Relaxed point defects in BaSr3Ti2O8 (Amm2)

Each is one defect in a periodic cell, named by the atoms that it adds and removes. Nearby atoms may have rearranged, and its site needn't be the most stable one. Unless it was free, the lattice is the bulk crystal's, which may come from another functional.

Ba in place of one O atom (Ba7O47Sr18Ti12, charge +4), loosely relaxed in r2SCAN:
84
Lattice="-11.0898 0 0 -5.5449 8.3169 -6.3928 -5.5449 -8.3169 -6.3928" pbc="T T T"
Ti -16.703 -0.022 -12.643
Ti -11.078 0.068 -12.414
O -16.661 -0.066 -10.756
Ba -19.384 0 -10.816
Ba -13.928 0.007 -10.842
O -11.08 0.181 -10.634
O -16.608 -2.774 -8.383
O -11.119 -2.825 -8.371
O -16.558 2.563 -8.431
O -11.147 2.886 -8.412
O -13.836 -5.49 -8.276
O -8.472 -5.504 -8.275
O -13.894 0.002 -8.272
O -8.228 0.018 -8.311
O -13.898 5.452 -8.271
O -8.034 5.723 -8.31
Sr -11.174 -5.498 -8.166
Sr -16.612 -5.356 -8.185
Sr -13.879 -2.775 -8.212
Sr -8.32 -2.784 -8.217
Sr -16.611 0.009 -8.193
Sr -11.087 0.031 -8.224
Sr -13.805 2.702 -8.202
Sr -8.24 2.734 -8.2
Sr -16.409 4.853 -8.216
Sr -11.159 5.588 -8.2
O -6.91 -7.047 -6.659
O -15.33 -6.951 -6.539
Ti -11.095 -2.765 -6.456
O -9.713 -1.371 -6.498
O -12.444 1.409 -6.484
O -9.674 1.44 -6.548
Ti -11.052 2.868 -6.495
O -9.667 4.223 -6.498
O -15.365 6.984 -6.54
Ti -13.882 -5.528 -6.352
Ti -8.328 -5.503 -6.352
O -15.28 -4.162 -6.382
O -6.921 -4.177 -6.417
Ti -5.543 -2.748 -6.379
O -12.451 -1.377 -6.437
O -6.921 -1.382 -6.385
Ti -13.844 -0.013 -6.397
Ti -8.274 -0.011 -6.428
O -6.869 4.12 -6.392
Ti -8.243 5.581 -6.377
O -12.504 6.925 -6.374
O -9.734 6.954 -6.444
O -12.505 -6.931 -6.337
O -9.813 -6.884 -6.315
O -12.456 -4.162 -6.316
O -9.733 -4.143 -6.296
O -15.242 -1.37 -6.332
O -6.885 1.336 -6.323
O -15.215 4.065 -6.317
O -12.425 4.228 -6.336
Ti -13.875 5.529 -6.341
O -6.853 6.964 -6.274
O -15.237 1.311 -6.232
Ti -5.513 2.659 -6.18
Sr -10.967 0.155 -5.019
Sr -11.116 -5.583 -4.566
Sr -5.554 -5.382 -4.483
Ba -13.876 -2.793 -4.469
Sr -5.636 -0.082 -4.532
Ba -8.351 2.775 -4.457
Sr -5.539 5.432 -4.524
Sr -11.033 5.523 -4.538
O -13.946 -5.568 -4.376
O -8.21 -5.6 -4.41
O -5.563 -2.753 -4.383
Ba -8.349 -2.74 -4.446
O -8.446 0.009 -4.37
O -11.038 2.738 -4.402
Ba -13.758 2.76 -4.433
O -13.989 5.593 -4.386
O -8.31 5.56 -4.409
O -5.549 2.75 -4.316
O -11.092 -2.548 -4.227
O -13.555 -0.005 -4.204
Ba -11.836 -0.83 -2.417
O -5.695 0.021 -2.035
Sr -8.163 0.031 -1.78
Sr -3.38 0.273 -1.825

Sr in place of one O atom (Ba6O47Sr19Ti12, charge +4), relaxed in r2SCAN:
84
Lattice="-11.0898 0 0 -5.5449 8.3169 -6.3928 -5.5449 -8.3169 -6.3928" pbc="T T T"
Ti -16.7 -0.011 -12.643
Ti -11.086 0.038 -12.516
Ba -13.913 0.011 -10.857
Ba -19.401 0.003 -10.827
O -16.667 -0.051 -10.748
O -11.104 0.065 -10.716
O -16.604 -2.769 -8.393
O -11.101 -2.817 -8.371
O -16.528 2.616 -8.402
O -11.122 2.847 -8.391
O -13.827 -5.475 -8.283
O -8.509 -5.463 -8.26
O -13.878 0.008 -8.282
O -8.266 0.024 -8.31
O -13.83 5.411 -8.261
O -8.202 5.576 -8.341
Sr -11.177 -5.502 -8.167
Sr -16.625 -5.377 -8.189
Sr -13.89 -2.776 -8.221
Sr -8.316 -2.763 -8.22
Sr -16.618 0.027 -8.197
Sr -11.061 0.059 -8.227
Sr -13.783 2.719 -8.198
Sr -8.243 2.779 -8.198
Sr -16.329 4.952 -8.153
Sr -11.099 5.578 -8.202
O -6.909 -7.036 -6.694
O -15.376 6.966 -6.622
O -15.323 -6.959 -6.549
Ti -11.1 -2.747 -6.487
O -9.724 -1.36 -6.468
O -9.674 1.428 -6.498
Ti -11.035 2.843 -6.451
O -6.888 6.967 -6.475
Ti -13.887 -5.542 -6.369
O -15.291 -4.172 -6.397
O -6.929 -4.163 -6.425
Ti -5.554 -2.74 -6.393
O -15.241 -1.368 -6.351
O -12.449 -1.376 -6.424
O -6.921 -1.374 -6.399
Ti -13.835 -0.006 -6.423
Ti -8.274 0.005 -6.417
O -12.435 1.387 -6.447
O -6.852 4.144 -6.387
O -9.674 4.208 -6.435
Ti -8.25 5.574 -6.385
O -12.498 6.928 -6.369
O -9.733 6.963 -6.426
O -12.512 -6.93 -6.342
O -9.819 -6.857 -6.283
Ti -8.347 -5.464 -6.335
O -12.45 -4.155 -6.321
O -9.74 -4.122 -6.253
O -6.879 1.348 -6.346
O -15.185 4.064 -6.292
O -12.407 4.217 -6.303
Ti -13.822 5.509 -6.331
O -15.226 1.309 -6.236
Ti -5.502 2.674 -6.204
Sr -10.959 0.136 -4.901
Sr -11.138 -5.558 -4.538
Sr -5.56 -5.396 -4.496
Ba -13.919 -2.829 -4.524
Sr -5.609 -0.069 -4.522
Ba -8.329 2.778 -4.452
Sr -11.021 5.54 -4.53
Sr -5.526 5.451 -4.532
O -13.949 -5.571 -4.386
O -8.174 -5.597 -4.405
O -5.565 -2.757 -4.395
Ba -8.346 -2.723 -4.432
O -8.396 0.014 -4.372
Ba -13.765 2.744 -4.415
O -11.035 2.727 -4.38
O -13.982 5.607 -4.383
O -8.263 5.586 -4.419
O -5.545 2.75 -4.326
O -11.107 -2.497 -4.124
O -13.568 -0.023 -4.136
Sr -12.162 -1.087 -2.546
O -5.671 0.042 -2.011
Sr -8.169 0.009 -1.788
Sr -3.333 0.34 -1.769

Sr in place of one Ti atom (Ba6O48Sr19Ti11, charge -2), relaxed in r2SCAN:
84
Lattice="-11.0898 0 0 -5.5449 8.3169 -6.3928 -5.5449 -8.3169 -6.3928" pbc="T T T"
Sr -11.091 0.006 -12.736
Ba -19.428 0.002 -10.86
Ba -13.842 0.002 -10.857
O -16.637 0.002 -10.769
O -11.093 0.043 -10.393
O -16.632 -2.783 -8.4
O -11.089 -2.77 -8.396
O -16.633 2.776 -8.405
O -11.089 2.782 -8.391
O -13.723 -5.394 -8.329
O -8.454 -5.403 -8.329
O -13.938 0 -8.313
O -8.242 0 -8.313
O -13.732 5.424 -8.322
O -8.442 5.431 -8.321
Sr -16.632 -5.521 -8.214
Sr -11.09 -5.501 -8.217
Sr -13.861 -2.76 -8.203
Sr -8.325 -2.761 -8.203
Sr -16.634 0.001 -8.212
Sr -13.86 2.765 -8.203
Sr -8.326 2.766 -8.203
Sr -11.089 5.505 -8.214
Sr -16.634 5.559 -8.218
Sr -11.089 0.001 -8.106
O -15.104 -6.72 -6.494
O -7.056 -6.7 -6.484
Ti -11.091 -8.313 -6.393
O -12.426 -6.903 -6.402
O -9.741 -6.908 -6.4
Ti -13.801 -5.49 -6.372
Ti -8.381 -5.492 -6.371
O -15.237 -4.103 -6.388
O -12.42 -4.104 -6.361
O -9.759 -4.103 -6.363
O -6.947 -4.094 -6.391
Ti -11.09 -2.751 -6.376
Ti -5.547 -2.779 -6.383
O -15.283 -1.363 -6.389
O -12.489 -1.36 -6.395
O -9.691 -1.361 -6.395
O -6.894 -1.361 -6.39
Ti -13.9 0.002 -6.376
Ti -8.28 0.002 -6.376
O -15.284 1.361 -6.392
O -12.488 1.362 -6.399
O -9.691 1.361 -6.398
O -6.894 1.36 -6.393
Ti -11.09 2.752 -6.374
Ti -5.547 2.784 -6.394
O -15.232 4.097 -6.394
O -12.419 4.104 -6.359
O -9.757 4.103 -6.36
O -6.95 4.091 -6.396
Ti -13.8 5.494 -6.363
Ti -8.382 5.496 -6.362
O -15.119 6.71 -6.434
O -7.047 6.696 -6.424
O -12.429 6.908 -6.4
O -9.743 6.91 -6.398
Sr -11.088 -0.004 -4.61
Sr -11.087 -5.529 -4.517
Sr -5.542 -5.526 -4.506
Sr -5.543 0.005 -4.532
Ba -13.864 2.749 -4.451
Ba -8.318 2.749 -4.45
Sr -11.087 5.534 -4.512
Sr -5.543 5.517 -4.513
Ba -13.862 -2.75 -4.45
O -11.092 -2.753 -4.367
Ba -8.321 -2.75 -4.45
O -5.547 -2.786 -4.369
O -13.937 0.001 -4.352
O -8.24 0.001 -4.354
O -11.092 2.738 -4.359
O -5.547 2.791 -4.374
O -13.802 -5.518 -4.339
O -8.381 -5.517 -4.338
O -13.785 5.512 -4.331
O -8.398 5.511 -4.329
O -11.078 -0.071 -2.321
O -5.537 -0.002 -2.011
Sr -8.323 -0.012 -1.823
Sr -2.778 -0.009 -1.822

Sr in place of one Ti atom (Ba6O48Sr19Ti11, charge -1, atomic moments summing to 0.9 μB), loosely relaxed in r2SCAN:
84
Lattice="-11.0898 0 0 -5.5449 8.3169 -6.3928 -5.5449 -8.3169 -6.3928" pbc="T T T"
Sr -11.077 0.068 -12.73
Ba -19.4 0.012 -10.857
Ba -13.856 0.019 -10.865
O -16.632 0.016 -10.765
O -11.08 0.367 -10.447
O -13.592 -5.19 -8.355
O -16.638 -2.75 -8.389
O -11.085 -2.717 -8.377
O -16.637 2.754 -8.402
O -11.082 2.831 -8.366
O -8.541 -5.221 -8.346
O -13.906 -0.01 -8.31
O -8.273 -0.012 -8.309
O -13.762 5.457 -8.287
O -8.407 5.456 -8.285
Sr -11.088 -5.501 -8.215
Sr -16.66 -5.347 -8.233
Sr -13.864 -2.72 -8.202
Sr -8.314 -2.724 -8.204
Sr -16.638 -0.012 -8.212
Sr -8.342 2.75 -8.196
Sr -13.836 2.755 -8.198
Sr -16.64 5.458 -8.153
Sr -11.09 5.512 -8.175
Sr -11.088 0.021 -8.136
O -15.052 -6.762 -6.906
O -7.128 -6.77 -6.819
Ti -11.089 -8.298 -6.388
O -12.436 -6.91 -6.412
O -9.753 -6.9 -6.409
Ti -13.832 -5.494 -6.446
Ti -8.353 -5.492 -6.426
O -15.264 -4.127 -6.388
O -6.926 -4.12 -6.377
Ti -11.092 -2.756 -6.409
Ti -5.546 -2.748 -6.351
O -15.272 -1.373 -6.375
O -12.472 -1.352 -6.371
O -9.708 -1.354 -6.368
O -6.909 -1.372 -6.373
Ti -13.881 0 -6.366
Ti -8.297 0.001 -6.364
O -15.279 1.34 -6.397
O -6.9 1.34 -6.392
O -12.476 1.357 -6.407
O -9.703 1.355 -6.405
Ti -16.637 2.738 -6.397
Ti -11.088 2.769 -6.357
O -15.23 4.069 -6.385
O -6.948 4.068 -6.38
O -12.433 6.905 -6.385
O -9.734 6.91 -6.388
O -12.413 -4.107 -6.298
O -9.767 -4.104 -6.309
O -12.425 4.101 -6.328
O -9.75 4.103 -6.327
Ti -13.813 5.492 -6.321
Ti -8.36 5.498 -6.318
O -15.162 6.691 -6.301
O -7.003 6.689 -6.285
Sr -11.093 0.01 -4.633
Sr -11.094 -5.539 -4.542
Sr -5.545 0 -4.527
Sr -5.544 5.404 -4.527
Sr -11.088 5.574 -4.51
O -13.916 -5.569 -4.413
O -8.294 -5.557 -4.39
Sr -5.555 -5.439 -4.448
Ba -13.834 -2.765 -4.439
Ba -8.336 -2.765 -4.432
O -5.54 -2.759 -4.355
O -13.912 0.004 -4.35
Ba -13.868 2.744 -4.43
Ba -8.308 2.739 -4.425
O -5.541 2.756 -4.376
O -11.087 -2.74 -4.301
O -8.274 0 -4.348
O -11.088 2.672 -4.339
O -13.755 5.506 -4.315
O -8.43 5.505 -4.313
O -11.123 -0.415 -2.308
O -5.541 -0.024 -2.007
Sr -8.227 -0.138 -1.841
Sr -2.842 -0.125 -1.831

Ti in place of one O atom (Ba6O47Sr18Ti13, charge +4), loosely relaxed in r2SCAN:
84
Lattice="-11.0898 0 0 -5.5449 8.3169 -6.3928 -5.5449 -8.3169 -6.3928" pbc="T T T"
Ti -16.555 -0.029 -12.746
O -10.728 0.496 -11.205
Ba -13.8 0.023 -10.867
Ba -19.272 -0.112 -10.782
O -16.534 0.009 -10.775
Sr -17.007 -5.163 -8.492
O -16.622 -2.693 -8.426
O -11.014 -2.605 -8.43
O -16.67 2.738 -8.391
O -8.388 -5.54 -8.324
Sr -13.842 -2.524 -8.277
O -13.839 0.019 -8.304
O -8.351 0.032 -8.273
O -11.071 2.77 -8.321
O -8.367 5.415 -8.311
O -13.847 5.495 -8.286
Sr -10.888 -5.593 -8.22
Sr -8.4 -2.661 -8.203
Sr -16.605 0.005 -8.19
Sr -11.031 0.062 -8.154
Sr -8.373 2.71 -8.153
Sr -16.645 5.281 -8.238
Sr -11.07 5.535 -8.159
Sr -13.886 2.722 -8.134
O -14.308 -6.14 -7.947
O -12.577 -3.943 -6.671
O -15.635 -4.457 -6.464
O -7.068 6.949 -6.545
Ti -5.628 8.021 -6.469
O -9.562 -6.989 -6.395
O -6.652 -6.584 -6.447
Ti -15.645 -6.517 -6.414
Ti -8.259 -5.5 -6.395
Ti -13.551 -5.433 -6.403
O -9.816 -4.194 -6.404
O -7.118 -3.973 -6.446
Ti -5.566 -2.757 -6.414
Ti -11.047 -2.711 -6.403
O -15.21 -1.459 -6.403
O -12.42 -1.298 -6.364
O -6.887 -1.315 -6.396
O -15.307 1.316 -6.359
O -12.478 1.385 -6.365
O -15.249 4.098 -6.395
O -12.442 4.175 -6.37
O -6.909 4.154 -6.373
Ti -8.343 5.435 -6.357
Ti -13.841 5.47 -6.354
O -15.327 6.802 -6.385
O -12.458 6.948 -6.381
O -9.74 6.877 -6.392
O -12.255 -6.767 -6.315
O -9.722 -1.348 -6.338
Ti -13.829 -0.013 -6.333
Ti -8.287 0.016 -6.325
O -9.724 1.373 -6.324
O -6.967 1.418 -6.348
Ti -5.565 2.714 -6.35
Ti -11.094 2.756 -6.343
O -9.708 4.132 -6.315
O -14.353 -5.879 -4.765
Sr -11.076 5.592 -4.56
Sr -10.83 -5.597 -4.484
Ba -13.881 -2.77 -4.464
Ba -8.371 -2.733 -4.454
Sr -5.529 -0.044 -4.536
Sr -11.053 0.052 -4.497
Ba -13.904 2.734 -4.483
Sr -5.514 5.339 -4.495
O -11.154 -2.844 -4.402
O -5.556 -2.744 -4.392
O -11.108 2.763 -4.399
O -13.87 5.504 -4.366
O -8.237 5.563 -4.374
O -8.331 -5.533 -4.344
Sr -5.842 -5.216 -4.254
O -13.848 -0.047 -4.333
O -8.288 -0.008 -4.341
Ba -8.352 2.729 -4.292
O -5.572 2.781 -4.35
O -5.507 0.026 -1.986
Sr -8.143 -0.217 -1.894
Sr -2.923 -0.041 -1.849
O -10.665 0.438 -1.711

Ti in place of one O atom (Ba6O47Sr18Ti13, charge +6), loosely relaxed in r2SCAN:
84
Lattice="-11.0898 0 0 -5.5449 8.3169 -6.3928 -5.5449 -8.3169 -6.3928" pbc="T T T"
Ti -16.597 0.016 -12.721
Ti -11.064 -0.041 -12.629
Ba -13.874 -0.012 -10.877
Ba -19.379 0.015 -10.751
O -16.642 -0.023 -10.789
O -11.115 0.094 -10.803
O -11.023 2.767 -8.463
O -16.611 -2.756 -8.417
O -11.075 -2.798 -8.419
O -16.702 2.748 -8.407
Sr -11.061 -5.646 -8.265
Sr -16.544 -5.548 -8.252
O -13.753 -5.543 -8.292
O -8.423 -5.519 -8.336
Sr -8.176 -2.921 -8.277
Sr -13.898 -2.804 -8.274
O -13.875 -0.073 -8.344
Sr -11.2 0.112 -8.301
O -8.32 5.523 -8.293
O -8.717 -0.452 -8.162
Sr -16.569 -0.056 -8.246
Sr -13.983 2.72 -8.248
Sr -8.371 2.869 -8.229
Sr -10.987 5.642 -8.247
Sr -16.87 5.318 -8.026
O -12.561 4.242 -6.708
O -6.893 -6.999 -6.607
Ti -11.138 -2.864 -6.595
Ti -11.163 2.87 -6.553
Ti -8.228 -5.635 -6.465
O -6.793 -4.278 -6.483
O -15.181 -4.157 -6.451
Ti -16.552 -2.801 -6.454
Ti -13.901 0.014 -6.459
O -15.32 1.32 -6.466
O -7.016 1.277 -6.497
O -12.577 1.478 -6.541
O -15.237 -6.935 -6.427
O -9.718 -6.902 -6.411
O -9.598 -3.91 -6.36
O -15.216 -1.404 -6.443
O -6.992 -1.445 -6.351
O -12.22 -1.285 -6.407
Ti -8.304 0.012 -6.447
O -9.802 1.282 -6.428
Ti -5.564 2.744 -6.385
O -6.995 4.079 -6.351
O -15.312 4.158 -6.437
O -9.772 4.183 -6.429
O -12.501 6.936 -6.443
O -9.719 6.924 -6.392
O -6.895 6.9 -6.399
O -12.412 -6.892 -6.327
Ti -13.862 -5.558 -6.335
O -12.368 -4.145 -6.328
Ti -8.366 5.537 -6.329
Ti -13.881 5.607 -6.29
O -15.287 6.929 -6.25
Sr -11.421 0.398 -4.719
Sr -5.442 -5.538 -4.566
Sr -5.428 -0.059 -4.556
Sr -11.08 5.519 -4.557
Sr -11.025 -5.58 -4.545
O -8.27 -5.629 -4.451
Ba -7.954 -3.102 -4.498
Ba -13.797 -2.726 -4.469
Ba -8.406 2.738 -4.483
O -5.606 2.653 -4.457
Ba -13.925 2.782 -4.514
O -11.2 2.871 -4.494
Sr -5.607 5.465 -4.531
O -13.861 -5.531 -4.386
O -5.422 -2.792 -4.439
O -8.761 -0.318 -4.428
O -13.884 0.018 -4.436
O -13.788 5.51 -4.448
O -8.325 5.5 -4.386
O -10.872 -2.441 -4.202
Ti -9.813 -1.321 -3.267
O -10.825 -0.182 -2.269
O -8.771 -2.303 -2.132
O -5.548 0.007 -2.022
Sr -2.825 -0.058 -1.838
Sr -8.076 0.205 -1.638

Ti in place of one O atom (Ba6O47Sr18Ti13, charge +5, atomic moments summing to 0.9 μB), loosely relaxed in r2SCAN:
84
Lattice="-11.0898 0 0 -5.5449 8.3169 -6.3928 -5.5449 -8.3169 -6.3928" pbc="T T T"
O -10.713 0.532 -11.298
Ba -13.769 0.027 -10.867
Ba -19.264 -0.113 -10.785
O -16.52 0.002 -10.775
Sr -17.075 -5.092 -8.541
O -16.64 -2.66 -8.426
O -11.023 -2.607 -8.427
O -16.67 2.717 -8.386
O -8.401 -5.537 -8.327
Sr -13.866 -2.519 -8.29
O -13.837 0.023 -8.306
O -8.37 0.038 -8.272
O -11.051 2.757 -8.313
Sr -16.647 5.234 -8.261
O -8.357 5.4 -8.313
O -13.827 5.494 -8.276
Sr -10.863 -5.606 -8.243
Sr -8.429 -2.627 -8.215
Sr -16.605 0.005 -8.199
Sr -11.055 5.537 -8.158
Sr -11.052 0.053 -8.131
Sr -13.883 2.705 -8.134
Sr -8.364 2.709 -8.131
O -14.328 -6.127 -7.889
O -12.595 -3.957 -6.686
O -7.038 6.942 -6.554
O -6.643 -6.465 -6.452
O -15.739 -4.44 -6.475
O -7.177 -3.912 -6.461
Ti -16.655 7.935 -6.48
O -9.534 -6.998 -6.389
Ti -15.769 -6.382 -6.427
Ti -13.451 -5.491 -6.412
Ti -8.298 -5.452 -6.398
O -9.848 -4.207 -6.4
Ti -11.056 -2.706 -6.398
Ti -5.62 -2.713 -6.412
O -15.22 -1.465 -6.4
O -12.435 -1.321 -6.363
O -6.898 -1.278 -6.388
O -15.308 1.307 -6.357
O -12.479 1.377 -6.365
O -15.232 4.08 -6.397
O -12.419 4.162 -6.366
O -6.887 4.158 -6.37
Ti -13.805 5.43 -6.351
Ti -8.33 5.407 -6.359
O -15.3 6.764 -6.389
O -12.441 6.946 -6.37
O -9.706 6.867 -6.391
O -12.205 -6.785 -6.311
O -9.728 -1.349 -6.327
Ti -13.84 -0.032 -6.334
Ti -8.299 0.034 -6.313
O -9.725 1.369 -6.318
O -6.974 1.426 -6.341
Ti -11.088 2.736 -6.335
Ti -5.559 2.698 -6.348
O -9.694 4.12 -6.306
Ti -10.965 8.256 -6.348
O -14.381 -5.862 -4.857
Sr -11.051 5.602 -4.558
Sr -10.8 -5.614 -4.458
Ba -13.897 -2.79 -4.464
Sr -11.077 0.048 -4.5
Sr -5.535 -0.042 -4.518
Ba -13.9 2.717 -4.494
Sr -5.501 5.303 -4.482
O -11.166 -2.867 -4.41
Ba -8.387 -2.721 -4.44
O -5.571 -2.732 -4.395
O -11.095 2.742 -4.398
O -5.566 2.766 -4.35
O -13.851 5.501 -4.368
O -8.215 5.561 -4.382
O -8.324 -5.523 -4.344
O -13.847 -0.057 -4.339
O -8.307 0.001 -4.324
Ba -8.347 2.726 -4.29
Sr -5.873 -5.178 -4.21
O -5.499 0.023 -1.97
Sr -8.127 -0.226 -1.878
Sr -2.901 -0.046 -1.857
O -10.666 0.465 -1.651

Ti in place of one O atom (Ba6O47Sr18Ti13, charge +7, atomic moments summing to 0.8 μB), loosely relaxed in r2SCAN:
84
Lattice="-11.0898 0 0 -5.5449 8.3169 -6.3928 -5.5449 -8.3169 -6.3928" pbc="T T T"
Ti -16.598 0.013 -12.731
Ti -11.066 -0.044 -12.626
Ba -13.877 -0.007 -10.881
Ba -19.368 0.012 -10.758
O -16.638 -0.026 -10.793
O -11.113 0.073 -10.804
O -10.993 2.771 -8.507
O -16.621 -2.743 -8.411
O -11.028 -2.731 -8.374
O -16.715 2.747 -8.401
O -13.751 -5.532 -8.287
O -8.391 -5.529 -8.348
Sr -8.203 -2.907 -8.278
Sr -13.892 -2.807 -8.253
Sr -16.582 -0.066 -8.254
O -13.883 -0.045 -8.343
Sr -11.197 0.046 -8.31
Sr -14.007 2.702 -8.275
O -8.361 5.456 -8.267
Sr -10.994 5.67 -8.263
Sr -11.052 -5.627 -8.233
Sr -16.542 -5.548 -8.201
O -8.68 -0.389 -8.161
Sr -8.336 2.845 -8.237
Sr -16.873 5.334 -8.025
Ti -11.173 2.841 -6.681
O -12.556 4.229 -6.745
O -6.89 -7.001 -6.594
Ti -8.242 -5.632 -6.465
O -6.797 -4.274 -6.482
Ti -11.137 -2.864 -6.54
Ti -16.566 -2.806 -6.462
Ti -13.91 -0.014 -6.462
O -15.324 1.325 -6.461
O -7.007 1.286 -6.457
O -12.568 1.492 -6.544
O -15.308 4.153 -6.458
O -12.497 6.925 -6.453
O -15.235 -6.941 -6.429
O -9.712 -6.911 -6.415
O -15.188 -4.153 -6.448
O -9.605 -3.953 -6.355
O -15.231 -1.397 -6.444
O -12.266 -1.284 -6.404
Ti -8.287 0.017 -6.43
O -9.821 1.293 -6.412
Ti -16.639 2.747 -6.431
O -9.788 4.148 -6.373
O -9.722 6.906 -6.391
O -6.905 6.888 -6.406
O -12.409 -6.89 -6.325
Ti -13.86 -5.561 -6.332
O -12.376 -4.137 -6.323
O -7.015 -1.444 -6.347
O -6.987 4.075 -6.337
Ti -8.352 5.546 -6.298
Ti -13.882 5.603 -6.314
O -15.293 6.917 -6.26
Sr -11.427 0.377 -4.739
Sr -11.023 -5.605 -4.551
Sr -5.448 -5.548 -4.593
Sr -5.432 -0.064 -4.55
Sr -11.097 5.564 -4.551
O -8.258 -5.636 -4.456
Ba -7.953 -3.112 -4.488
Ba -13.813 -2.734 -4.465
Ba -8.367 2.731 -4.46
Ba -13.93 2.778 -4.527
O -13.798 5.492 -4.47
Sr -5.59 5.461 -4.512
O -13.855 -5.53 -4.392
O -5.424 -2.783 -4.445
O -8.744 -0.281 -4.401
O -13.885 0.032 -4.437
O -5.567 2.69 -4.431
O -11.195 2.919 -4.446
O -8.331 5.483 -4.372
O -10.85 -2.4 -4.286
Ti -9.812 -1.301 -3.276
O -10.859 -0.199 -2.279
O -8.792 -2.301 -2.141
O -5.538 0.009 -2.011
Sr -2.826 -0.042 -1.831
Sr -8.075 0.202 -1.635

Ti in place of one Ba atom (Ba5O48Sr18Ti13, charge +2), loosely relaxed in r2SCAN:
84
Lattice="-11.0898 0 0 -5.5449 8.3169 -6.3928 -5.5449 -8.3169 -6.3928" pbc="T T T"
Ba -13.859 0.01 -10.861
O -17.442 0.077 -10.73
O -10.245 0.076 -10.693
O -19.405 2.259 -10.615
Ti -19.408 0.405 -10.484
O -8.296 0.131 -8.703
O -13.868 -5.324 -8.369
O -16.622 -2.835 -8.386
O -11.094 -2.836 -8.385
O -16.662 2.787 -8.391
O -11.056 2.783 -8.388
O -13.858 -0.014 -8.331
O -13.864 5.456 -8.319
O -8.319 -5.699 -8.249
Sr -16.694 -5.496 -8.228
Sr -11.024 -5.51 -8.226
Sr -13.861 -2.726 -8.221
Sr -8.316 -2.738 -8.216
Sr -16.719 0.031 -8.217
Sr -10.994 0.027 -8.209
Sr -13.863 2.808 -8.2
Sr -16.63 5.489 -8.211
Sr -11.085 5.498 -8.207
O -8.32 5.661 -8.236
Sr -8.314 2.779 -8.107
O -15.226 -6.914 -6.624
O -12.5 -6.907 -6.621
Ti -13.862 -5.567 -6.579
O -9.681 -1.361 -6.484
O -6.946 -1.361 -6.484
O -15.259 6.886 -6.515
O -12.463 6.877 -6.511
O -9.703 -4.193 -6.397
O -6.929 -4.191 -6.4
Ti -16.619 -2.775 -6.382
Ti -11.101 -2.778 -6.388
O -15.263 -1.395 -6.422
O -12.455 -1.394 -6.419
Ti -13.86 0.007 -6.42
O -9.683 1.34 -6.428
O -6.944 1.341 -6.427
O -15.264 1.361 -6.418
O -12.454 1.359 -6.415
Ti -16.609 2.791 -6.374
Ti -11.111 2.793 -6.383
O -15.273 4.146 -6.368
O -12.451 4.144 -6.372
O -9.709 4.186 -6.37
O -6.923 4.184 -6.373
O -6.836 -6.965 -6.257
Ti -8.314 -5.539 -6.317
O -15.255 -4.21 -6.28
O -12.466 -4.21 -6.287
Ti -13.861 5.592 -6.343
Ti -8.314 5.561 -6.293
O -9.794 -6.964 -6.248
Ti -8.312 0.002 -6.198
O -9.78 6.965 -6.235
O -6.85 6.964 -6.244
Sr -11.172 -0.007 -4.558
Sr -11.158 -5.597 -4.534
Sr -5.466 -5.605 -4.538
Ba -8.316 -2.827 -4.458
Sr -5.455 -0.005 -4.548
Ba -8.316 2.819 -4.475
Sr -11.183 5.579 -4.528
Sr -5.441 5.591 -4.529
Ba -13.861 -2.754 -4.441
O -11.073 -2.726 -4.411
O -5.562 -2.718 -4.41
O -13.864 -0.034 -4.37
O -8.312 -0.019 -4.36
Ba -13.86 2.744 -4.447
O -11.084 2.718 -4.396
O -5.549 2.716 -4.396
O -13.862 5.563 -4.39
O -8.31 -5.57 -4.348
O -8.311 5.575 -4.338
O -11.154 -0.035 -2.019
O -5.495 -0.034 -1.999
Sr -8.302 -0.115 -1.825
Sr -2.789 -0.016 -1.778
Ti -11.009 -0.002 -0.152
Ti -5.629 -0.001 -0.1
